Relaxed structures: amorphous Mo56Ni32Nb12

A learned potential made each cell by melting and quenching, and DFT then relaxed it at 0 K.

A cell of the glass, with its volume free (56 Mo, 12 Nb and 32 Ni atoms), relaxed in r2SCAN:
100
Lattice="11.3172 0 0 0 11.3172 0 0 0 11.3172" pbc="T T T"
Nb 2.013 7.549 0.008
Mo 7.454 3.036 0.192
Mo 10.103 4.08 0.368
Mo 4.5 11.123 0.476
Ni 6.997 0.298 0.595
Ni 1.072 5.215 0.732
Mo 9.41 1.495 0.804
Ni 5.153 4.321 0.94
Mo 8.058 5.42 1.018
Ni 6.418 9.214 1.13
Mo 11.22 0.051 1.507
Ni 2.825 3.666 1.537
Ni 3.438 6.017 1.539
Ni 2.326 1.276 1.563
Mo 2.028 9.998 1.67
Mo 4.941 2.004 1.848
Mo 10.718 8.585 1.797
Mo 8.31 7.839 1.877
Mo 4.051 8.63 1.981
Nb 5.87 6.567 2.122
Ni 10.562 5.868 2.337
Nb 0.547 2.871 2.497
Mo 8.559 10.441 2.52
Mo 1.47 7.375 2.579
Mo 7.476 1.575 2.714
Mo 9.18 3.535 2.743
Ni 5.967 10.936 2.76
Ni 6.642 4.004 2.929
Ni 1.625 4.999 3.236
Mo 3.69 0.036 3.324
Nb 4.279 4.404 3.645
Ni 1.269 0.583 3.797
Ni 2.883 2.394 3.769
Mo 8.527 5.746 3.828
Mo 11.209 9.911 3.919
Mo 5.907 8.772 3.951
Mo 3.525 6.864 4.126
Nb 9.958 1.283 4.288
Mo 9.05 8.191 4.321
Mo 5.442 1.843 4.531
Mo 0.203 7.028 4.694
Nb 2.69 9.292 4.68
Mo 10.709 4.42 4.773
Mo 6.225 6.193 4.842
Mo 7.349 0.05 5.058
Nb 7.926 3.068 5.235
Ni 1.905 5.079 5.507
Mo 1.139 2.718 5.58
Ni 9.397 10.26 5.712
Mo 3.049 0.649 5.94
Ni 3.67 3.113 6.029
Mo 5.15 10.384 5.972
Ni 4.694 7.898 6.158
Mo 0.151 0.487 6.292
Ni 6.01 4.103 6.269
Mo 7.189 8.504 6.27
Ni 2.267 7.308 6.421
Mo 4.036 5.5 6.456
Mo 0.489 9.093 6.472
Nb 8.539 5.721 6.627
Ni 9.696 7.909 6.683
Mo 5.955 1.641 7.083
Mo 10.191 3.425 7.14
Mo 8.919 1.183 7.15
Nb 0.186 6.016 7.262
Ni 3.195 9.389 7.338
Ni 7.139 10.59 7.684
Ni 2.01 4.3 7.922
Mo 6.212 6.332 7.864
Mo 2.83 1.917 8.238
Mo 9.821 10.041 8.184
Mo 1.469 10.825 8.217
Mo 7.446 3.438 8.337
Ni 5.433 8.785 8.27
Ni 0.411 2.089 8.43
Mo 4.579 3.892 8.441
Mo 3.622 6.881 8.629
Ni 1.498 8.236 8.637
Mo 8.034 8.247 8.702
Nb 4.582 11.237 8.702
Ni 10.524 7.66 8.923
Ni 11.112 4.369 9.317
Mo 8.756 5.378 9.394
Mo 7.91 0.632 9.614
Ni 9.466 2.67 9.645
Ni 1.205 6.064 9.608
Mo 10.578 0.433 9.89
Mo 5.793 1.848 10.057
Mo 6.135 5.13 10.145
Mo 3.45 9.377 10.168
Ni 6.392 9.858 10.151
Mo 3.227 4.903 10.528
Mo 1.981 0.201 10.592
Mo 0.317 9.509 10.564
Mo 3.502 2.339 10.794
Nb 0.88 2.718 10.929
Mo 4.946 7.32 10.866
Ni 7.403 7.457 10.889
Nb 10.356 6.848 11.175
Mo 8.85 9.798 11.222

A cell of the glass, with its volume free (56 Mo, 12 Nb and 32 Ni atoms), relaxed in r2SCAN:
100
Lattice="11.3129 0 0 0 11.3129 0 0 0 11.3129" pbc="T T T"
Mo 8.898 0.832 0.053
Mo 8.592 3.828 0.181
Mo 4.788 1.256 0.275
Ni 10.938 5.295 0.738
Mo 6.441 5.418 0.931
Mo 6.835 10.835 0.924
Mo 3.915 4.032 1.042
Mo 2.015 6.216 1.047
Ni 6.591 2.724 1.087
Nb 0.42 0.873 1.407
Ni 10.505 7.774 1.513
Mo 4.213 10.121 1.487
Mo 1.779 8.662 1.552
Mo 4.597 7.134 1.715
Mo 7.631 8.182 1.843
Ni 2.972 1.325 1.895
Mo 1.589 3.664 1.887
Mo 9.899 10.193 1.892
Mo 8.852 1.477 2.361
Mo 10.495 3.469 2.547
Mo 8.943 5.863 2.475
Mo 5.899 1.131 2.971
Ni 1.664 10.713 2.96
Mo 5.391 4.182 3.067
Nb 0.433 6.127 3.188
Mo 7.833 3.727 3.324
Mo 5.589 9.389 3.479
Mo 3.277 5.556 3.71
Mo 7.834 10.529 3.655
Ni 1.14 1.665 3.756
Nb 6.154 6.631 3.797
Mo 0.406 8.752 3.841
Mo 3.725 0.031 3.99
Nb 3.129 8.408 4.005
Nb 3.423 2.716 4.094
Mo 9.201 8.357 4.079
Mo 10.585 11.141 4.321
Ni 1.078 4.022 4.5
Ni 8.099 1.462 4.727
Ni 9.975 4.749 4.7
Nb 10.332 2.395 5.033
Ni 8.23 6.27 5.025
Ni 5.997 2.695 5.06
Mo 6.032 0.299 5.481
Ni 10.779 6.776 5.473
Ni 5.223 4.856 5.597
Mo 1.903 6.536 5.755
Mo 1.768 10.869 5.798
Ni 7.854 3.941 5.93
Ni 4.509 7.164 5.877
Nb 6.667 8.763 5.913
Ni 2.95 4.156 5.995
Ni 4.346 9.744 5.962
Ni 1.365 2.223 6.264
Mo 11.199 9.119 6.29
Mo 8.704 10.522 6.351
Mo 3.822 1.227 6.519
Ni 8.921 7.927 6.666
Ni 2.558 8.536 6.773
Mo 0.687 4.71 7.044
Ni 9.46 5.497 6.979
Mo 6.816 6.142 7.069
Mo 7.905 1.737 7.187
Nb 10.804 0.623 7.344
Ni 9.958 3.226 7.264
Mo 5.614 3.023 7.462
Mo 5.962 10.955 7.845
Mo 3.988 5.468 7.916
Ni 0.074 7.012 7.86
Mo 2.922 3.173 8.208
Ni 3.534 10.405 8.185
Ni 1.9 0.796 8.317
Nb 4.669 8.129 8.343
Mo 7.282 8.798 8.636
Mo 10.115 9.293 8.637
Mo 1.28 9.545 8.61
Ni 0.509 2.705 8.73
Mo 7.841 4.156 8.656
Ni 2.287 7.048 8.793
Mo 8.957 6.888 8.913
Ni 4.305 1.24 9.12
Mo 8.392 11.187 9.117
Ni 9.401 2.241 9.315
Mo 10.409 4.762 9.393
Mo 6.405 5.976 9.604
Mo 6.78 1.712 9.801
Mo 11.189 0.401 10.041
Mo 5.069 3.663 10.092
Nb 1.928 4.769 10.071
Ni 5.185 10.398 10.152
Nb 0.194 7.307 10.408
Ni 4.084 6.157 10.58
Mo 2.26 2.22 10.745
Mo 3.176 8.44 10.737
Nb 2.606 11.011 10.652
Mo 8.951 9.163 10.977
Mo 6.057 8.217 11.125
Mo 11.05 2.932 11.177
Ni 0.224 9.615 11.229
Mo 8.797 6.455 11.28

A cell of the glass, with its volume free (56 Mo, 12 Nb and 32 Ni atoms), relaxed in r2SCAN:
100
Lattice="11.3237 0 0 0 11.3237 0 0 0 11.3237" pbc="T T T"
Mo 9.274 0.023 0.137
Mo 8.22 2.313 0.088
Mo 5.337 2 0.159
Mo 9.988 8.909 0.177
Ni 6.51 4.195 0.529
Mo 10.57 6.152 0.513
Ni 3.333 9.713 0.813
Mo 0.302 1.442 0.852
Mo 8.013 7.268 0.937
Mo 1.224 8.422 0.94
Mo 6.762 0.085 1.083
Mo 5.718 8.894 1.287
Mo 5.276 6.329 1.423
Ni 9.873 3.455 1.468
Ni 0.934 4.067 1.528
Ni 3.259 7.588 2.059
Nb 3.011 2.675 2.18
Ni 3.076 5.203 2.308
Mo 7.945 5.159 2.262
Mo 8.48 9.732 2.257
Mo 4.534 0.233 2.396
Ni 1.113 6.453 2.404
Mo 1.918 11.194 2.447
Mo 10.882 10.519 2.519
Mo 6.821 2.424 2.585
Ni 5.161 4.158 2.609
Mo 9.016 1.24 2.672
Mo 10.012 7.555 2.757
Mo 10.494 5.093 3.145
Ni 1.16 8.721 3.341
Nb 0.203 2.403 3.411
Mo 7.007 7.629 3.378
Mo 4.289 9.178 3.529
Ni 4.673 6.441 3.837
Mo 6.767 10.563 3.896
Ni 8.707 3.579 4.037
Ni 1.411 4.706 4.085
Ni 5.014 2.182 4.238
Ni 2.781 1.372 4.359
Ni 2.495 10.273 4.71
Ni 0.635 0.403 4.777
Nb 3.595 4.212 4.837
Ni 0.069 6.875 4.802
Nb 2.538 7.29 4.782
Nb 6.359 4.865 4.877
Mo 9.058 8.668 4.987
Mo 9.444 11.043 4.96
Mo 7.386 1.55 5.076
Mo 8.627 6.157 5.211
Ni 9.978 2.048 5.392
Mo 4.901 11.208 5.432
Mo 10.645 4.534 5.693
Nb 6.021 8.135 5.755
Mo 0.363 9.417 5.754
Mo 1.258 2.665 6.05
Ni 4.267 6.307 6.321
Ni 3.76 2.174 6.409
Ni 3.653 9.005 6.404
Mo 8.059 3.511 6.598
Mo 1.731 5.36 6.704
Mo 7.444 10.336 6.675
Nb 2.635 0.089 6.981
Ni 5.071 4.019 6.992
Mo 11.077 0.462 7.112
Mo 5.986 1.678 7.243
Mo 10.912 7.45 7.221
Ni 8.317 7.87 7.177
Ni 8.705 1.061 7.328
Mo 6.551 6.009 7.701
Mo 10.694 2.977 7.781
Mo 2.256 7.546 7.909
Ni 5.158 10.545 7.907
Mo 8.981 5.336 8.005
Ni 0.892 9.803 8.165
Mo 4.884 8.055 8.437
Nb 2.403 3.467 8.502
Nb 9.66 9.855 8.545
Mo 3.99 5.558 8.701
Ni 7.015 9.011 8.787
Mo 0.061 5.511 8.919
Ni 8.544 2.817 9.032
Mo 1.316 1.138 9.231
Mo 4.305 1.353 9.152
Mo 6.286 3.81 9.242
Mo 3.043 9.766 9.345
Nb 7.188 0.427 9.389
Ni 10.099 1.074 9.515
Mo 9.021 7.338 9.589
Mo 0.478 7.987 9.853
Mo 6.348 6.493 10.353
Nb 11.164 3.469 10.505
Ni 5.221 10.367 10.453
Mo 8.62 4.896 10.642
Mo 3.706 7.606 10.749
Ni 7.565 9.453 10.933
Mo 0.738 10.567 10.876
Ni 2.284 2.89 11.028
Mo 4.192 4.425 11.075
Nb 1.886 5.675 11.12
Mo 3.064 0.579 11.317

A cell of the glass, with its volume free (56 Mo, 12 Nb and 32 Ni atoms), relaxed in r2SCAN:
100
Lattice="11.3314 0 0 0 11.3314 0 0 0 11.3314" pbc="T T T"
Mo 10.17 5.556 0.033
Mo 4.947 1.137 0.17
Mo 5.059 6.091 0.334
Mo 0.729 3.078 0.388
Mo 6.905 7.887 0.442
Ni 10.791 9.991 0.64
Mo 7.363 5.032 0.942
Ni 10.024 1.585 1.138
Ni 2.827 4.875 1.205
Nb 2.331 7.529 1.213
Ni 11.105 7.677 1.274
Ni 8.849 8.828 1.36
Mo 0.944 0.535 1.599
Nb 6.479 10.576 1.611
Mo 7.372 2.034 1.906
Mo 9.544 3.833 1.926
Mo 3.471 10.655 1.872
Mo 0.596 5.154 2.006
Mo 2.739 2.322 2.11
Nb 5.06 3.737 2.122
Mo 4.959 8.325 2.33
Nb 9.061 11.108 2.342
Mo 9.133 6.563 2.494
Ni 1.134 9.591 2.455
Ni 6.228 6.308 2.81
Ni 0.162 2.73 2.956
Mo 3.621 6.187 3.135
Mo 4.919 1.097 3.205
Ni 10.317 9.013 3.156
Ni 7.609 4.388 3.38
Mo 0.701 7.025 3.646
Nb 7.604 8.767 3.558
Mo 11.001 0.349 3.946
Mo 2.926 8.727 3.904
Mo 1.986 4.41 4.086
Mo 9.091 2.353 4.223
Mo 10.127 4.928 4.33
Nb 2.466 0.184 4.426
Mo 5.23 10.137 4.418
Mo 7.454 0.228 4.535
Mo 6.269 2.74 4.549
Mo 7.54 6.36 4.819
Ni 9.732 7.57 4.881
Mo 4.882 4.979 5.068
Mo 3.547 2.712 5.193
Mo 5.193 7.593 5.201
Mo 0.668 8.968 5.183
Ni 9.52 10.084 5.222
Mo 0.701 2.116 5.322
Ni 7.866 4.167 5.859
Mo 2.636 6.658 5.906
Ni 9.738 0.99 6.242
Mo 7.712 8.734 6.238
Mo 4.943 0.74 6.271
Mo 0.198 6.326 6.278
Mo 3.123 9.69 6.435
Ni 1.397 4.098 6.526
Mo 0.423 10.917 6.635
Mo 7.404 1.727 6.699
Nb 10.122 3.534 6.867
Mo 8.912 6.236 6.934
Ni 2.529 1.136 7.116
Mo 10.284 8.638 7.214
Mo 5.707 3.451 7.33
Mo 6.312 6.302 7.335
Mo 5.908 9.88 7.446
Mo 3.562 4.647 7.622
Ni 4.068 7.794 7.61
Ni 0.126 1.624 7.915
Mo 1.406 8.355 8.095
Nb 8.685 10.854 8.147
Ni 8.003 4.098 8.293
Ni 1.404 5.639 8.363
Ni 9.162 1.931 8.65
Ni 6.381 1.018 8.802
Ni 4.202 2.05 8.767
Ni 1.474 10.93 8.781
Mo 10.318 6.053 8.887
Mo 8.117 8.389 8.891
Nb 4.047 10.758 8.918
Mo 1.898 2.9 8.99
Ni 10.953 3.714 9.33
Ni 5.138 5.306 9.282
Mo 5.616 7.909 9.457
Ni 10.816 9.553 9.49
Mo 7.736 5.96 9.856
Nb 3.102 6.875 9.852
Ni 6.455 10.304 10.092
Nb 10.96 0.692 10.235
Ni 0.617 7.442 10.319
Nb 6.274 3.349 10.392
Ni 1.302 5.164 10.641
Ni 9.546 7.823 10.729
Ni 8.799 10.186 10.743
Mo 2.493 0.886 10.842
Mo 8.989 3.222 10.767
Mo 3.569 3.5 10.804
Mo 7.831 0.986 10.894
Mo 1.727 9.684 11.003
Mo 4.323 9.283 11.249

A cell of the glass, with its volume free (56 Mo, 12 Nb and 32 Ni atoms), relaxed in r2SCAN:
100
Lattice="11.3168 0 0 0 11.3168 0 0 0 11.3168" pbc="T T T"
Ni 0.707 3.496 0.029
Mo 5.558 4.495 0.139
Ni 5.94 0.128 0.153
Mo 9.976 9.532 0.343
Mo 2.161 1.597 0.622
Ni 4.562 2.064 0.666
Mo 6.551 7.034 0.759
Mo 1.169 10.117 0.776
Nb 10.808 1.043 1.047
Ni 6.839 2.479 1.021
Mo 2.415 7.411 1.098
Mo 8.244 0.025 1.202
Mo 9.33 6.422 1.23
Mo 2.949 4.363 1.263
Mo 9.95 3.85 1.36
Ni 0.516 5.535 1.383
Mo 3.681 10.914 1.435
Ni 4.636 6.056 1.959
Mo 6.268 9.612 2
Mo 7.647 4.531 2.249
Mo 0.016 7.953 2.41
Mo 8.666 8.688 2.425
Ni 8.652 2.057 2.514
Mo 1.055 3.204 2.609
Nb 5.93 0.931 2.745
Ni 3.381 1.979 2.884
Nb 4.317 8.241 2.945
Ni 2.172 9.361 2.912
Ni 10.845 10.407 2.867
Ni 1.531 0.421 2.965
Nb 5.203 3.827 3.084
Nb 2.031 6.202 3.391
Mo 6.934 6.882 3.369
Ni 10.733 1.575 3.649
Mo 9.831 6.111 3.669
Mo 8.585 11.044 3.717
Ni 9.543 3.667 4.021
Mo 4.31 10.776 4.095
Ni 3.03 4.027 4.337
Mo 7.076 2.652 4.392
Ni 4.625 6.057 4.368
Ni 10.062 8.827 4.535
Mo 6.553 9.302 4.537
Mo 1.756 1.899 5.018
Nb 1.261 8.761 5.032
Mo 0.497 4.159 5.058
Mo 7.497 5.05 5.109
Mo 4.466 1.872 5.328
Mo 11.152 11.126 5.369
Ni 6.603 0.3 5.487
Ni 2.457 10.967 5.49
Mo 11.254 6.63 5.738
Nb 9.089 1.656 5.768
Mo 3.881 8.497 5.773
Mo 2.701 6.136 5.944
Nb 8.448 7.534 5.984
Mo 5.107 4.325 6.138
Ni 8.689 10.216 6.071
Mo 9.662 4.661 6.565
Mo 5.683 6.811 6.654
Ni 10.72 9.001 6.864
Mo 2.713 3.699 6.956
Mo 6.618 2.482 7.08
Mo 6.528 9.257 7.093
Mo 11.291 2.408 7.221
Nb 4.698 11.221 7.276
Ni 2.314 1.064 7.393
Ni 7.568 0.305 7.742
Ni 0.809 5.038 7.698
Ni 1.514 7.592 7.712
Mo 1.833 10.041 7.654
Mo 10.215 0.122 7.838
Mo 7.845 5.617 8.054
Ni 4.315 2.264 8.166
Mo 10.323 6.851 8.212
Mo 3.616 6.089 8.291
Mo 4.157 8.76 8.381
Mo 8.648 2.753 8.516
Mo 8.652 9.21 8.574
Ni 5.702 4.432 8.734
Mo 1.641 2.668 9.122
Mo 11.126 9.148 9.346
Ni 6.133 10.413 9.327
Mo 6.276 7.332 9.463
Nb 10.336 4.444 9.591
Mo 0.875 0.063 9.771
Mo 6.231 1.922 9.804
Ni 10.646 1.919 9.848
Mo 3.582 0.35 9.922
Mo 8.665 0.114 10.012
Nb 1.533 5.66 10.149
Nb 2.341 8.671 10.144
Mo 3.588 3.656 10.158
Mo 8.802 7.174 10.238
Mo 7.81 4.643 10.636
Ni 4.09 6.431 10.796
Ni 7.467 9.27 11.025
Ni 8.766 2.33 11.135
Ni 0.073 7.39 11.148
Mo 4.861 9.081 11.064

A cell of the glass, with its volume free (56 Mo, 12 Nb and 32 Ni atoms), relaxed in r2SCAN:
100
Lattice="11.322 0 0 0 11.322 0 0 0 11.322" pbc="T T T"
Mo 2.509 9.804 0.156
Ni 0.789 0.742 0.288
Mo 3.537 0.881 0.46
Ni 11.258 3.12 0.538
Mo 5.525 6.67 0.532
Mo 8.211 6.431 0.588
Mo 9.54 0.994 0.689
Mo 10.798 9.98 0.817
Mo 8.757 3.38 0.893
Nb 6.522 0.612 1.009
Nb 0.497 7.356 0.98
Nb 6.295 3.944 1.176
Nb 1.862 4.943 1.453
Ni 3.864 3.134 1.556
Mo 6.79 8.81 1.617
Mo 3.358 7.951 1.652
Ni 4.539 10.23 1.811
Ni 4.27 5.397 2.222
Nb 1.585 2.123 2.309
Mo 9.94 5.134 2.342
Ni 2.133 11.029 2.338
Mo 9.28 8.03 2.475
Ni 8.633 10.533 2.569
Ni 7.988 1.678 2.661
Ni 4.157 1.044 2.873
Ni 10.29 2.661 2.85
Mo 10.979 0.077 2.989
Mo 0.939 8.95 3.071
Nb 6.922 6.091 3.161
Nb 6.347 11.019 3.549
Nb 5.605 2.968 3.58
Ni 0.783 4.233 3.611
Mo 5.09 8.1 3.565
Mo 2.393 6.83 3.669
Ni 3.039 3.586 3.88
Mo 8.174 3.869 3.936
Mo 11.1 6.615 3.967
Mo 3.547 10.041 4.118
Ni 7.495 8.786 4.239
Mo 4.405 5.643 4.575
Ni 2.653 1.244 4.741
Mo 9.911 9.326 4.755
Mo 0.207 1.613 4.886
Nb 8.91 1.474 4.981
Mo 8.727 6.525 5.129
Ni 4.96 0.762 5.185
Mo 1.22 10.47 5.268
Mo 10.447 4.193 5.363
Ni 1.047 8.022 5.527
Ni 5.562 9.759 5.642
Mo 6.421 4.809 5.736
Ni 6.05 7.329 5.727
Mo 1.898 5.39 5.815
Ni 6.764 2.32 5.871
Ni 7.658 10.843 5.91
Nb 4.159 2.991 6.084
Mo 3.424 8.186 6.128
Mo 1.568 2.977 6.616
Mo 10.146 10.925 6.73
Mo 10.663 6.866 6.769
Mo 8.122 8.491 6.803
Mo 3.361 10.974 6.918
Mo 8.535 4.127 7.019
Ni 4.381 5.625 6.998
Ni 10.439 2.278 7.193
Ni 0.995 0.73 7.399
Mo 5.823 0.561 7.488
Ni 8.235 1.51 7.642
Mo 0.903 9.415 7.681
Ni 6.733 6.229 7.765
Nb 5.489 8.891 7.928
Mo 11.253 4.718 8.03
Mo 2.071 6.824 7.978
Nb 5.929 3.457 8.308
Mo 2.79 4.326 8.438
Mo 7.738 10.498 8.531
Mo 9.811 8.911 8.748
Mo 3.572 1.981 8.807
Mo 8.992 6.215 8.777
Ni 3.152 9.086 8.918
Mo 4.717 6.623 9.185
Mo 10.296 0.314 9.343
Mo 0.546 2.465 9.411
Ni 0.087 7.033 9.371
Mo 1.951 0 9.489
Mo 9.313 3.159 9.514
Mo 4.791 11.302 9.719
Mo 7.258 7.893 9.869
Mo 7.457 1.466 10.136
Ni 0.623 9.146 10.133
Mo 7.176 4.824 10.159
Ni 1.351 5.059 10.307
Mo 2.685 7.125 10.611
Ni 5.221 2.432 10.748
Mo 4.103 4.685 10.678
Mo 10.34 5.244 10.828
Mo 5.07 9.046 10.84
Ni 2.275 2.862 11.042
Ni 9.801 7.953 10.963
Mo 8.22 9.988 11.157
